Relaxed surfaces of MgNiGa2 (Cmcm)

Miller indices refer to the conventional cell with roughly a = 3.9 Å, b = 9.2 Å, c = 6.8 Å. A slab's termination, or an adsorbate's site, needn't be the most stable one. Unless it was free, the lattice is the bulk crystal's, which may come from another functional.

A (010) slab (12 Ga, 6 Mg and 6 Ni atoms), relaxed in r2SCAN+rVV10:
24
Lattice="3.8832 0 0 0 6.8431 0 0 0 26.7206" pbc="T T F"
Mg 0 5.132 7.339
Ga 1.942 0.412 7.948
Ga 1.942 3.01 7.948
Ni 0 1.711 8.484
Ni 1.942 5.132 9.053
Ga 0 3.774 9.839
Ga 0 6.49 9.839
Mg 1.942 1.711 10.532
Mg 1.942 5.132 11.688
Ga 0 0.376 12.404
Ga 0 3.045 12.404
Ni 1.942 1.711 13.083
Ni 0 5.132 13.638
Ga 1.942 3.798 14.316
Ga 1.942 6.467 14.316
Mg 0 1.711 15.032
Mg 0 5.132 16.188
Ga 1.942 0.353 16.882
Ga 1.942 3.069 16.882
Ni 0 1.711 17.667
Ni 1.942 5.132 18.236
Ga 0 3.834 18.773
Ga 0 6.431 18.773
Mg 1.942 1.711 19.381

A (112) slab (20 Ga, 10 Mg and 10 Ni atoms), relaxed in r2SCAN+rVV10:
40
Lattice="4.9364 0 0 -1.8817 9.89 0 0 0 25.4482" pbc="T T F"
Ga 2.882 1.004 7.314
Ni -0.345 8.959 7.412
Ga -0.434 6.599 7.619
Mg -0.603 3.649 7.653
Ga 1.922 5.223 7.838
Mg 2.05 8.21 7.872
Ni 1.845 2.899 8.285
Ga 0.381 0.937 8.352
Ni 3.095 6.429 9.65
Ga -0.458 8.464 9.707
Mg 2.825 1.144 10.193
Ga 2.955 4.05 10.162
Ga 0.444 2.814 10.309
Mg 0.532 5.738 10.435
Ni 0.271 0.407 10.787
Ga 1.971 8.241 10.876
Ga 2.966 5.951 12.08
Ni 1.596 3.897 12.18
Ga 1.43 1.503 12.627
Mg -0.557 8.474 12.599
Ga 3.86 0.234 12.821
Mg 3.966 3.153 12.85
Ni 1.813 7.73 13.268
Ga 0.443 5.676 13.368
Ga 1.438 3.386 14.573
Ni 0.083 1.33 14.661
Mg 2.877 5.889 15.013
Ga 2.965 8.813 15.139
Mg 2.466 0.593 15.255
Ga 0.454 7.577 15.287
Ga 3.867 3.163 15.741
Ni 0.314 5.198 15.798
Ga -0.027 0.8 17.096
Ni 1.564 8.728 17.163
Mg 1.359 3.417 17.576
Ga 1.488 6.403 17.61
Ga 3.843 5.028 17.83
Mg -0.925 7.977 17.795
Ni 3.754 2.668 18.036
Ga 2.409 0.733 18.135

A (130) slab (20 Ga, 10 Mg and 10 Ni atoms), relaxed in r2SCAN+rVV10:
40
Lattice="6.8431 0 0 0 7.3841 0 0 0 25.531" pbc="T T F"
Ni 5.132 6.174 7.383
Mg 5.132 3.583 7.654
Ga 3.804 0.687 7.891
Ga 6.46 0.687 7.891
Ga 0.414 5.408 8.049
Ga 3.008 5.408 8.049
Mg 1.711 2.745 8.45
Ni 1.711 7.377 8.731
Ni 5.132 1.865 9.553
Mg 5.132 6.485 9.954
Ga 3.784 3.791 10.254
Ga 6.481 3.791 10.254
Ga 0.378 1.083 10.54
Ga 3.044 1.083 10.54
Mg 1.711 5.767 10.815
Ni 1.711 3.022 11.203
Ni 5.132 4.908 11.97
Mg 5.132 2.172 12.298
Ga 3.794 6.859 12.593
Ga 6.471 6.859 12.593
Ga 0.372 4.136 12.938
Ga 3.049 4.136 12.938
Mg 1.711 1.438 13.233
Ni 1.711 6.087 13.561
Ni 5.132 0.589 14.328
Mg 5.132 5.228 14.716
Ga 3.799 2.528 14.991
Ga 6.465 2.528 14.991
Ga 0.362 7.204 15.277
Ga 3.059 7.204 15.277
Mg 1.711 4.509 15.577
Ni 1.711 1.745 15.978
Ni 5.132 3.617 16.8
Mg 5.132 0.866 17.081
Ga 3.835 5.587 17.482
Ga 6.43 5.587 17.482
Ga 0.383 2.923 17.64
Ga 3.039 2.923 17.64
Mg 1.711 0.027 17.877
Ni 1.711 4.821 18.148

A (170) slab (36 Ga, 18 Mg and 18 Ni atoms), relaxed in r2SCAN+rVV10:
72
Lattice="6.8431 0 0 0 14.3288 0 0 0 25.4671" pbc="T T F"
Ga 3.805 11.967 7.318
Ga 6.46 11.967 7.318
Mg 1.711 14.005 7.325
Ni 5.132 10.025 7.435
Ga 0.415 9.525 8.332
Ga 3.007 9.525 8.332
Ni 1.711 11.612 8.339
Ni 5.132 13.687 8.391
Ga 3.831 1.377 8.497
Ga 6.433 1.377 8.497
Mg 1.711 3.438 8.538
Mg 5.132 7.695 8.573
Ni 1.711 1.033 9.548
Ni 5.132 3.057 9.619
Mg 1.711 7.223 9.589
Ga 3.83 5.096 9.713
Ga 6.435 5.096 9.713
Ga 0.352 13.254 9.685
Ga 3.069 13.254 9.685
Mg 5.132 11.194 9.773
Ni 1.711 4.763 10.766
Mg 1.711 10.804 10.813
Ga 0.352 2.656 10.905
Ga 3.07 2.656 10.905
Ni 5.132 6.718 10.943
Mg 5.132 0.581 10.952
Ga 3.802 8.786 10.968
Ga 6.462 8.786 10.968
Mg 1.711 0.22 12.033
Ga 0.367 6.339 12.129
Ga 3.055 6.339 12.129
Ni 1.711 8.38 12.087
Ga 3.796 12.483 12.114
Ga 6.469 12.483 12.114
Mg 5.132 4.25 12.206
Ni 5.132 10.441 12.211
Ga 3.788 1.836 13.338
Ga 6.477 1.836 13.338
Mg 1.711 3.924 13.261
Ni 1.711 12.063 13.256
Mg 5.132 7.954 13.434
Ga 0.374 10.02 13.354
Ga 3.047 10.02 13.354
Ni 5.132 14.124 13.38
Ni 1.711 1.456 14.524
Mg 1.711 7.594 14.515
Ga 0.381 13.717 14.499
Ga 3.041 13.717 14.499
Ga 3.773 5.519 14.563
Ga 6.492 5.519 14.563
Ni 5.132 3.411 14.701
Mg 5.132 11.7 14.654
Mg 1.711 11.309 15.694
Ga 0.408 3.079 15.754
Ga 3.013 3.079 15.754
Ni 1.711 5.118 15.849
Ga 3.774 9.249 15.782
Ga 6.491 9.249 15.782
Mg 5.132 0.952 15.878
Ni 5.132 7.142 15.919
Mg 1.711 0.48 16.894
Mg 5.132 4.736 16.929
Ga 0.41 6.798 16.97
Ga 3.012 6.798 16.97
Ni 1.711 8.816 17.076
Ni 5.132 10.891 17.128
Ga 3.836 12.978 17.135
Ga 6.428 12.978 17.135
Ni 1.711 12.479 18.032
Mg 5.132 8.499 18.142
Ga 0.383 10.536 18.149
Ga 3.038 10.536 18.149
